Relaxed structures from a DFT study of a Si dangling bond (backed by two C and one N) near the interface of nitrided SiO2 on 4H-SiC(11-20)

They can include metastable forms and reference structures, such as a clean host or a free molecule. Learned potentials proposed many of the starting structures, and made any amorphous part.

A reaction's end (C68FH4N12O60Si107, net moment 1 μB), relaxed in r2SCAN:
252
Lattice="10.6618 0 0 0 10.0772 0 0.2082 1.0451 27.3764" pbc="T T T"
Si 2.641 0.171 0.603
C 2.753 2.135 0.565
Si 8.011 0.407 0.731
Si 1.008 2.91 0.706
Si 9.942 5.404 0.695
Si 6.208 7.816 0.724
C 6.301 9.69 0.712
Si 6.282 2.865 0.799
Si 4.597 5.295 0.785
Si 0.936 7.852 0.783
N 7.86 2.159 0.931
N 6.219 4.615 0.915
N 0.881 4.666 0.869
N 4.629 7.045 0.918
N 10.012 7.15 0.919
N 1.007 9.617 0.859
C 0.047 2.137 2.144
C 8.94 4.678 2.14
C 3.621 9.669 2.136
Si 0.078 0.245 2.179
Si 5.379 0.27 2.208
Si 3.599 2.758 2.218
Si 8.914 2.79 2.189
C 3.589 4.653 2.229
Si 1.83 5.296 2.222
Si 7.17 5.296 2.214
C 1.88 7.171 2.234
C 7.209 7.182 2.173
Si 3.652 7.764 2.217
Si 8.982 7.812 2.196
C 8.965 9.713 2.164
C 5.358 2.155 2.259
Si 2.723 0.228 3.719
Si 8.073 0.26 3.743
C 2.7 2.129 3.734
Si 0.928 2.767 3.741
Si 9.825 5.296 3.74
Si 6.302 7.809 3.746
C 0.941 9.7 3.75
C 6.289 9.702 3.738
C 8.071 2.162 3.763
Si 6.278 2.777 3.777
C 0.94 4.658 3.759
C 6.289 4.671 3.773
Si 4.5 5.286 3.773
C 4.521 7.186 3.777
C 9.834 7.196 3.764
Si 0.96 7.807 3.768
Si 5.397 0.25 5.281
Si 0.062 0.25 5.293
C 0.053 2.145 5.286
C 5.385 2.145 5.299
Si 3.604 2.762 5.286
Si 8.942 2.773 5.302
C 3.607 4.652 5.299
C 8.942 4.662 5.286
Si 1.83 5.285 5.298
Si 7.167 5.295 5.303
C 1.844 7.182 5.299
C 7.178 7.188 5.289
Si 3.623 7.808 5.301
Si 8.952 7.812 5.298
C 3.616 9.697 5.272
C 8.947 9.7 5.287
C 2.718 2.143 6.828
C 8.05 2.148 6.838
Si 0.943 2.768 6.829
Si 6.272 2.772 6.834
C 0.944 4.656 6.834
C 6.276 4.66 6.837
Si 4.499 5.288 6.836
Si 9.832 5.291 6.829
C 4.506 7.184 6.838
C 9.838 7.185 6.833
Si 0.952 7.808 6.833
Si 6.282 7.81 6.824
C 0.949 9.696 6.835
C 6.279 9.698 6.82
Si 2.724 10.327 6.822
Si 8.056 10.331 6.827
C 5.381 2.147 8.363
C 10.714 2.143 8.366
Si 3.605 2.769 8.372
Si 8.938 2.768 8.378
C 3.607 4.658 8.37
C 8.94 4.657 8.367
Si 1.831 5.288 8.37
Si 7.165 5.292 8.37
C 1.841 7.183 8.363
C 7.173 7.185 8.357
Si 3.616 7.809 8.373
Si 8.948 7.808 8.366
C 3.611 9.698 8.365
C 8.945 9.697 8.366
Si 5.389 10.33 8.356
Si 10.721 10.327 8.379
C 2.712 2.144 9.917
C 8.043 2.145 9.917
Si 0.932 2.763 9.911
Si 6.266 2.772 9.899
C 0.939 4.652 9.905
C 6.274 4.661 9.905
Si 4.499 5.29 9.904
Si 9.824 5.284 9.909
C 4.511 7.187 9.909
C 9.84 7.18 9.898
Si 0.956 7.804 9.9
Si 6.288 7.81 9.893
C 0.947 9.693 9.928
C 6.279 9.698 9.884
Si 2.723 10.325 9.914
Si 8.056 10.328 9.907
C 10.703 2.137 11.446
C 5.381 2.156 11.428
C 3.618 4.665 11.44
Si 1.832 5.276 11.437
Si 7.151 5.294 11.445
C 1.849 7.183 11.422
C 7.178 7.191 11.421
Si 8.965 7.808 11.434
C 8.94 9.7 11.448
Si 5.398 10.332 11.415
Si 3.592 2.773 11.459
Si 8.919 2.755 11.47
C 8.923 4.649 11.453
Si 3.63 7.808 11.453
C 3.611 9.704 11.458
Si 10.717 10.317 11.481
C 8.017 2.134 13.047
C 2.663 2.152 13.037
Si 0.888 2.73 13.015
Si 6.249 2.779 12.986
C 0.929 4.633 12.983
C 6.264 4.669 13.021
Si 4.479 5.298 13.002
Si 9.842 5.291 12.966
C 4.552 7.18 13.015
C 9.887 7.179 12.965
Si 0.994 7.796 12.979
Si 6.318 7.806 12.98
C 6.292 9.7 12.95
Si 2.703 10.344 13.007
Si 8.069 10.306 13.017
C 0.949 9.685 13.08
N 2.012 7.113 14.245
N 10.573 2.013 14.329
N 5.219 2.149 14.261
N 3.488 4.633 14.314
N 7.321 7.146 14.28
Si 1.877 5.378 14.42
Si 8.934 7.825 14.446
N 9.011 9.587 14.355
Si 5.341 10.462 14.367
Si 8.989 2.772 14.545
Si 3.636 2.88 14.466
Si 7.237 5.386 14.471
Si 3.589 7.827 14.479
C 3.646 9.692 14.483
C 8.994 4.675 14.551
Si 10.601 10.337 14.569
H 3.138 10.049 15.389
O 6.346 10.104 15.565
O 0.91 5.162 15.737
H 8.41 2.276 15.812
O 6.456 4.929 15.81
O 9.639 7.116 15.757
Si 9.969 5.504 15.927
O 4.195 7.312 15.894
O 3.115 2.524 15.983
O 0.455 9.904 16.08
O 4.143 4.673 17.12
Si 6.395 10 17.146
Si 5.726 5.037 17.23
Si 3.314 3.316 17.402
O 9.509 5.049 17.413
Si 4.633 7.584 17.424
O 7.78 9.315 17.545
O 5.139 9.106 17.615
O 6.41 1.4 17.747
Si 0.537 9.974 17.716
O 5.829 6.55 17.775
O 0.379 1.443 18.13
O 1.885 3.58 18.077
O 6.388 3.979 18.247
O 1.959 9.444 18.278
O 3.401 7.321 18.433
O 4.199 2.474 18.475
O 10.082 9.13 18.548
Si 5.805 2.538 18.691
Si 0.936 2.662 19.016
Si 9.854 5.024 18.994
Si 8.524 9.259 18.971
O 0.403 6.069 19.283
Si 2.742 8.489 19.334
O 10.318 3.544 19.452
O 7.88 8 19.748
O 8.615 5.482 19.945
O 8.246 10.569 19.889
O 3.968 9.26 20.046
O 6.252 2.279 20.201
O 1.818 2.154 20.267
O 1.786 7.889 20.498
Si 0.633 6.789 20.723
Si 8.424 6.882 20.768
Si 7.197 1.178 20.921
O 9.89 7.44 21.215
O 6.161 10.109 21.448
Si 4.576 9.74 21.459
Si 2.374 1.821 21.733
O 3.747 0.993 21.807
O 0.964 5.669 21.845
O 8.071 1.971 22.021
O 7.455 6.7 22.039
O 1.184 1.002 22.477
O 4.307 8.558 22.526
O 2.741 3.148 22.591
O 9.72 4.014 22.748
O 7.011 4.265 22.792
Si 8.275 3.26 22.99
Si 0.205 5.112 23.172
Si 6.835 5.807 23.26
O 5.289 6.284 23.548
Si 4.915 7.858 23.844
O 10.194 6.312 23.989
O 6.366 8.486 24.102
Si 0.996 10.92 24.075
Si 2.412 3.417 24.15
O 1.385 4.64 24.166
O 10.095 10.868 24.408
O 8.231 2.712 24.502
O 7.688 5.936 24.646
O 1.83 9.635 24.565
O 1.688 2.12 24.797
O 8.885 8.216 25.017
O 7.539 10.46 25.049
O 3.689 3.727 25.077
Si 9.094 6.615 25.109
O 3.949 8.223 25.109
Si 8.805 1.373 25.181
Si 7.434 8.882 25.217
F 10.103 3.644 25.665
Si 2.814 9.186 25.763
H 10.794 3.673 26.335
Si 4.082 3.997 26.613
O 9.515 6.153 26.606
O 3.387 10.493 26.616
O 6.941 8.354 26.66
O 9.125 1.326 26.766
O 5.625 3.477 26.848
O 1.883 8.37 26.809
O 4.13 5.624 26.85
H 5.975 11.078 27.193

A reaction's end (C68FH4N12O60Si107, net moment 1 μB), relaxed in r2SCAN:
252
Lattice="10.6618 0 0 0 10.0772 0 0.2082 1.0451 27.3764" pbc="T T T"
Si 2.629 0.179 0.603
C 2.713 2.146 0.564
Si 8.011 0.404 0.728
Si 0.965 2.893 0.683
Si 9.947 5.392 0.682
Si 6.199 7.824 0.709
C 6.297 9.697 0.705
Si 6.263 2.86 0.783
Si 4.587 5.297 0.781
Si 0.937 7.848 0.776
N 7.847 2.155 0.912
N 0.875 4.641 0.86
N 6.209 4.613 0.9
N 4.624 7.048 0.911
N 10.012 7.141 0.905
N 1.002 9.611 0.857
C 0.041 2.136 2.138
C 8.932 4.674 2.125
C 3.614 9.669 2.132
Si 0.072 0.244 2.175
Si 5.372 0.271 2.203
C 5.344 2.154 2.247
Si 3.583 2.756 2.209
Si 8.906 2.785 2.176
C 3.582 4.652 2.224
Si 1.82 5.283 2.211
Si 7.163 5.293 2.199
C 1.874 7.162 2.226
C 7.204 7.18 2.154
Si 3.645 7.762 2.211
Si 8.979 7.806 2.183
C 8.959 9.709 2.161
Si 2.717 0.227 3.716
Si 8.067 0.256 3.738
C 2.692 2.127 3.732
Si 0.917 2.761 3.733
Si 9.819 5.291 3.73
Si 6.297 7.807 3.735
C 0.936 9.695 3.745
C 6.284 9.699 3.731
C 8.062 2.159 3.752
Si 6.269 2.775 3.766
C 0.933 4.653 3.753
C 6.283 4.669 3.762
Si 4.493 5.284 3.767
C 4.516 7.184 3.77
C 9.828 7.191 3.753
Si 0.955 7.802 3.76
Si 0.058 0.246 5.288
Si 5.392 0.247 5.276
C 0.047 2.141 5.281
C 5.379 2.143 5.292
Si 3.598 2.759 5.28
Si 8.935 2.769 5.293
C 3.602 4.649 5.294
C 8.937 4.659 5.277
Si 1.825 5.282 5.291
Si 7.162 5.291 5.293
C 1.839 7.179 5.293
C 7.173 7.185 5.279
Si 3.618 7.805 5.295
Si 8.947 7.808 5.289
C 3.611 9.694 5.269
C 8.942 9.697 5.281
C 2.714 2.141 6.824
C 8.046 2.145 6.832
Si 0.938 2.764 6.823
Si 6.268 2.769 6.827
C 0.939 4.653 6.828
C 6.272 4.658 6.83
Si 4.494 5.284 6.83
Si 9.828 5.288 6.821
C 4.502 7.181 6.832
C 9.834 7.182 6.825
Si 0.948 7.804 6.826
Si 6.278 7.807 6.817
C 0.945 9.693 6.831
C 6.275 9.695 6.816
Si 2.72 10.324 6.819
Si 8.053 10.327 6.822
C 5.378 2.144 8.359
C 10.712 2.14 8.363
Si 3.602 2.766 8.369
Si 8.935 2.765 8.371
C 3.604 4.655 8.366
C 8.937 4.654 8.361
Si 1.828 5.285 8.364
Si 7.162 5.289 8.364
C 1.837 7.18 8.358
C 7.169 7.182 8.35
Si 3.613 7.806 8.368
Si 8.945 7.804 8.36
C 3.608 9.695 8.363
C 8.942 9.694 8.362
Si 5.386 10.327 8.353
Si 10.718 10.323 8.375
C 2.71 2.141 9.916
C 8.041 2.142 9.913
Si 0.931 2.76 9.907
Si 6.264 2.769 9.895
C 0.937 4.649 9.9
C 6.271 4.658 9.9
Si 4.497 5.287 9.9
Si 9.822 5.281 9.902
C 4.508 7.184 9.906
C 9.838 7.177 9.892
Si 0.954 7.801 9.895
Si 6.285 7.807 9.888
C 0.946 9.69 9.925
C 6.277 9.695 9.883
Si 2.722 10.322 9.912
Si 8.055 10.325 9.903
C 10.703 2.134 11.445
C 5.38 2.154 11.426
C 8.922 4.646 11.447
C 3.617 4.662 11.438
Si 1.831 5.273 11.432
Si 7.149 5.292 11.44
C 1.848 7.18 11.418
C 7.177 7.188 11.418
Si 8.964 7.805 11.428
C 8.939 9.697 11.444
Si 5.397 10.329 11.416
Si 3.591 2.77 11.459
Si 8.918 2.752 11.465
Si 3.629 7.805 11.451
C 3.61 9.702 11.458
Si 10.717 10.314 11.479
C 2.665 2.149 13.042
C 8.018 2.131 13.043
Si 0.889 2.726 13.014
Si 6.249 2.776 12.983
C 0.929 4.63 12.979
C 6.264 4.666 13.018
Si 4.479 5.295 13
Si 9.842 5.288 12.96
C 4.552 7.177 13.016
C 9.887 7.176 12.96
Si 0.994 7.794 12.976
Si 6.318 7.803 12.977
C 6.292 9.698 12.954
Si 2.705 10.342 13.009
Si 8.069 10.303 13.014
C 0.95 9.682 13.081
N 2.012 7.11 14.241
N 10.573 2.009 14.329
N 5.223 2.147 14.26
N 3.49 4.63 14.315
N 7.321 7.143 14.277
Si 1.879 5.375 14.414
Si 8.934 7.822 14.44
N 9.009 9.584 14.352
Si 5.346 10.46 14.375
Si 8.989 2.77 14.54
Si 3.641 2.878 14.473
C 8.995 4.673 14.544
Si 7.238 5.384 14.467
Si 3.588 7.825 14.481
C 3.649 9.691 14.485
Si 10.598 10.333 14.568
H 3.14 10.046 15.392
O 6.347 10.115 15.585
O 0.914 5.158 15.731
H 8.408 2.276 15.808
O 6.456 4.931 15.808
O 9.641 7.113 15.751
Si 9.974 5.502 15.916
O 4.184 7.316 15.904
O 3.14 2.522 15.999
O 0.443 9.896 16.084
O 4.149 4.681 17.129
Si 5.733 5.046 17.231
Si 6.389 10.011 17.167
Si 3.328 3.32 17.418
O 9.521 5.045 17.401
Si 4.632 7.59 17.43
O 5.129 9.115 17.624
O 7.769 9.33 17.59
Si 0.529 9.97 17.719
O 6.403 1.406 17.779
O 5.835 6.561 17.771
O 0.381 1.443 18.124
O 1.891 3.577 18.081
O 6.402 3.993 18.249
O 1.952 9.436 18.273
O 4.213 2.502 18.513
O 3.412 7.326 18.454
O 10.076 9.138 18.57
Si 5.822 2.561 18.718
Si 0.934 2.66 19.013
Si 9.857 5.019 18.982
Si 8.523 9.277 19.012
O 0.414 6.05 19.293
Si 2.738 8.497 19.341
O 10.311 3.538 19.443
O 7.878 8.022 19.799
O 8.602 5.488 19.901
O 8.268 10.589 19.941
O 3.944 9.287 20.065
O 6.302 2.325 20.226
O 1.803 2.151 20.272
O 1.778 7.895 20.499
Si 0.644 6.778 20.727
Si 8.42 6.859 20.769
Si 7.205 1.198 20.961
O 9.889 7.397 21.228
O 6.15 10.131 21.444
Si 4.564 9.769 21.472
Si 2.358 1.828 21.74
O 3.756 1.039 21.817
O 1.009 5.678 21.865
O 7.454 6.614 22.031
O 8.043 1.951 22.127
O 1.193 0.955 22.466
O 4.305 8.592 22.549
O 2.668 3.162 22.61
O 9.658 4.108 22.631
O 6.985 4.21 22.949
Si 8.31 3.269 23.042
Si 10.828 5.135 23.145
Si 6.836 5.79 23.298
O 5.304 6.305 23.569
H 2.568 6.739 23.652
Si 4.944 7.885 23.851
O 10.184 6.353 23.964
O 6.407 8.523 24.049
Si 1.044 10.833 24.065
Si 2.328 3.386 24.178
O 1.195 4.515 24.211
O 10.155 10.735 24.443
O 1.916 9.567 24.527
O 8.58 2.788 24.572
O 7.697 5.977 24.667
O 1.706 2.035 24.802
O 8.896 8.257 25.039
O 7.574 10.522 24.998
O 3.6 3.771 25.084
Si 9.105 6.656 25.108
Si 8.905 1.336 25.195
O 4.048 8.255 25.164
Si 7.442 8.935 25.19
Si 2.861 9.181 25.779
Si 4.037 4.01 26.616
O 9.537 6.139 26.58
O 6.915 8.409 26.621
O 3.392 10.506 26.621
F 0.354 3.591 26.742
O 9.159 1.298 26.784
O 5.587 3.484 26.833
O 4.108 5.636 26.849
O 1.901 8.373 26.806
H 5.969 11.089 27.189

A reaction's end (C68FH4N12O60Si107, net moment 1 μB), relaxed in r2SCAN:
252
Lattice="10.6618 0 0 0 10.0772 0 0.2082 1.0451 27.3764" pbc="T T T"
Si 2.635 0.179 0.599
C 2.713 2.145 0.561
Si 8.006 0.41 0.725
Si 0.963 2.889 0.682
Si 9.938 5.377 0.686
Si 6.196 7.826 0.709
Si 0.926 7.85 0.75
C 6.294 9.699 0.705
Si 6.26 2.862 0.786
Si 4.583 5.298 0.779
N 7.843 2.158 0.918
N 0.869 4.635 0.859
N 6.205 4.615 0.9
N 4.623 7.049 0.908
N 10.011 7.118 0.931
N 1.012 9.616 0.865
C 0.038 2.135 2.138
C 8.925 4.67 2.13
C 3.614 9.669 2.13
Si 0.072 0.244 2.176
Si 5.37 0.272 2.203
C 5.34 2.155 2.249
Si 3.579 2.757 2.208
Si 8.902 2.783 2.18
C 3.576 4.653 2.221
Si 1.813 5.288 2.207
Si 7.157 5.292 2.201
C 1.863 7.166 2.221
C 7.199 7.179 2.155
Si 3.637 7.762 2.207
Si 8.973 7.804 2.192
C 8.959 9.707 2.154
Si 2.714 0.227 3.713
Si 8.064 0.255 3.736
C 2.688 2.128 3.73
Si 0.914 2.762 3.733
Si 9.815 5.291 3.731
Si 6.291 7.807 3.735
C 0.933 9.695 3.746
C 6.281 9.699 3.731
C 8.058 2.157 3.755
Si 6.265 2.775 3.767
C 0.929 4.655 3.752
C 6.278 4.669 3.762
Si 4.488 5.284 3.765
C 4.51 7.185 3.767
C 9.824 7.192 3.758
Si 0.952 7.802 3.756
Si 0.055 0.247 5.287
Si 5.389 0.247 5.275
C 0.044 2.142 5.281
C 5.376 2.143 5.292
Si 3.595 2.76 5.279
Si 8.932 2.769 5.294
C 3.598 4.649 5.293
C 8.933 4.659 5.278
Si 1.821 5.283 5.289
Si 7.158 5.292 5.294
C 1.835 7.179 5.292
C 7.168 7.186 5.279
Si 3.614 7.805 5.293
Si 8.943 7.808 5.292
C 3.608 9.694 5.267
C 8.939 9.697 5.281
C 2.711 2.141 6.824
C 8.042 2.145 6.832
Si 0.935 2.765 6.822
Si 6.265 2.769 6.828
C 0.936 4.654 6.827
C 6.268 4.658 6.83
Si 4.491 5.285 6.829
Si 9.824 5.288 6.821
C 4.498 7.182 6.831
C 9.83 7.182 6.826
Si 0.945 7.805 6.826
Si 6.274 7.807 6.817
C 0.942 9.694 6.831
C 6.272 9.696 6.816
Si 2.717 10.325 6.818
Si 8.049 10.328 6.822
C 5.375 2.145 8.359
C 10.709 2.141 8.363
Si 3.599 2.767 8.368
Si 8.932 2.766 8.372
C 3.601 4.656 8.365
C 8.934 4.655 8.361
Si 1.825 5.286 8.363
Si 7.159 5.29 8.363
C 1.834 7.181 8.358
C 7.166 7.183 8.35
Si 3.61 7.807 8.368
Si 8.942 7.805 8.36
C 3.605 9.697 8.362
C 8.939 9.695 8.362
Si 5.383 10.328 8.352
Si 10.716 10.325 8.375
C 2.707 2.143 9.916
C 8.039 2.143 9.913
Si 0.928 2.761 9.907
Si 6.261 2.771 9.894
C 0.934 4.65 9.9
C 6.269 4.66 9.9
Si 4.494 5.289 9.9
Si 9.819 5.282 9.903
C 4.506 7.186 9.906
C 9.835 7.178 9.892
Si 0.951 7.802 9.895
Si 6.282 7.809 9.887
C 0.943 9.692 9.925
C 6.274 9.696 9.882
Si 2.719 10.324 9.911
Si 8.052 10.326 9.902
C 10.7 2.136 11.444
C 5.378 2.155 11.426
C 8.92 4.648 11.448
C 3.615 4.664 11.437
Si 1.829 5.275 11.432
Si 7.147 5.293 11.439
C 1.845 7.182 11.417
C 7.174 7.19 11.417
Si 8.961 7.807 11.428
C 8.937 9.699 11.444
Si 5.395 10.331 11.415
Si 3.588 2.772 11.459
Si 8.916 2.754 11.466
Si 3.627 7.807 11.45
C 3.607 9.704 11.457
Si 10.714 10.316 11.478
C 8.015 2.133 13.044
C 2.662 2.152 13.041
Si 0.887 2.729 13.013
Si 6.247 2.778 12.983
C 0.927 4.633 12.979
C 6.262 4.668 13.017
Si 4.477 5.297 12.999
Si 9.84 5.29 12.96
C 4.55 7.18 13.015
C 9.885 7.178 12.96
Si 0.992 7.796 12.975
Si 6.316 7.805 12.977
C 6.289 9.7 12.953
Si 2.702 10.344 13.008
Si 8.067 10.306 13.013
C 0.948 9.684 13.079
N 2.01 7.113 14.241
N 10.571 2.012 14.327
N 5.22 2.15 14.26
N 3.488 4.633 14.315
N 7.319 7.146 14.277
Si 1.878 5.378 14.414
Si 8.933 7.824 14.44
N 9.007 9.586 14.351
Si 5.344 10.463 14.373
Si 8.987 2.772 14.541
Si 3.639 2.881 14.472
C 8.993 4.675 14.547
Si 7.237 5.386 14.466
Si 3.587 7.828 14.48
C 3.647 9.693 14.485
Si 10.596 10.336 14.565
H 3.137 10.048 15.391
O 6.349 10.122 15.58
O 0.914 5.161 15.732
H 8.408 2.278 15.809
O 6.455 4.932 15.807
O 9.64 7.117 15.75
Si 9.973 5.505 15.919
O 4.185 7.321 15.903
O 3.138 2.526 15.999
O 0.444 9.901 16.079
O 4.15 4.684 17.13
Si 5.734 5.05 17.23
Si 6.397 10.018 17.162
Si 3.33 3.323 17.418
O 9.529 5.056 17.409
Si 4.638 7.596 17.427
O 5.14 9.119 17.621
O 7.78 9.341 17.581
Si 0.534 9.978 17.713
O 6.411 1.413 17.775
O 5.838 6.565 17.768
O 0.383 1.45 18.119
O 1.896 3.581 18.087
O 6.404 3.999 18.251
O 1.961 9.447 18.261
O 4.217 2.503 18.509
O 3.419 7.337 18.455
O 10.085 9.144 18.566
Si 5.826 2.564 18.715
Si 0.938 2.663 19.015
Si 9.867 5.026 18.989
Si 8.531 9.284 19.004
O 0.426 6.053 19.307
Si 2.745 8.513 19.334
O 10.317 3.542 19.448
O 7.887 8.027 19.786
O 8.612 5.495 19.911
O 8.275 10.594 19.935
O 3.95 9.31 20.052
O 6.304 2.326 20.223
O 1.804 2.145 20.273
O 1.783 7.917 20.493
Si 0.655 6.796 20.733
Si 8.429 6.873 20.767
Si 7.213 1.204 20.957
O 9.897 7.414 21.226
O 6.159 10.136 21.444
Si 4.572 9.779 21.461
Si 2.364 1.826 21.741
O 3.77 1.05 21.817
O 1.03 5.716 21.886
O 7.46 6.645 22.03
O 8.056 1.965 22.115
O 1.211 0.941 22.469
O 4.302 8.592 22.526
O 2.663 3.164 22.607
O 9.683 4.114 22.632
O 6.998 4.232 22.909
Si 8.319 3.288 23.023
Si 0.184 5.151 23.152
Si 6.835 5.804 23.281
O 5.299 6.313 23.545
Si 4.942 7.891 23.829
O 10.181 6.355 23.975
O 6.395 8.538 24.046
Si 1.033 10.841 24.067
Si 2.333 3.391 24.177
O 1.22 4.539 24.216
O 10.131 10.781 24.405
O 8.55 2.817 24.562
O 1.872 9.562 24.561
O 7.685 5.981 24.66
O 1.702 2.041 24.798
O 8.882 8.26 25.02
O 7.564 10.534 24.989
O 3.611 3.761 25.08
Si 9.092 6.659 25.107
O 4.019 8.238 25.124
Si 8.884 1.366 25.178
Si 7.434 8.947 25.184
Si 2.86 9.169 25.779
H 10.585 9.48 26.476
Si 4.04 4.009 26.614
O 9.52 6.148 26.583
O 6.917 8.421 26.618
O 3.391 10.502 26.613
F 0.351 3.59 26.74
O 9.141 1.333 26.768
O 5.588 3.483 26.835
O 4.109 5.635 26.845
O 1.971 8.327 26.84
H 5.964 11.09 27.19
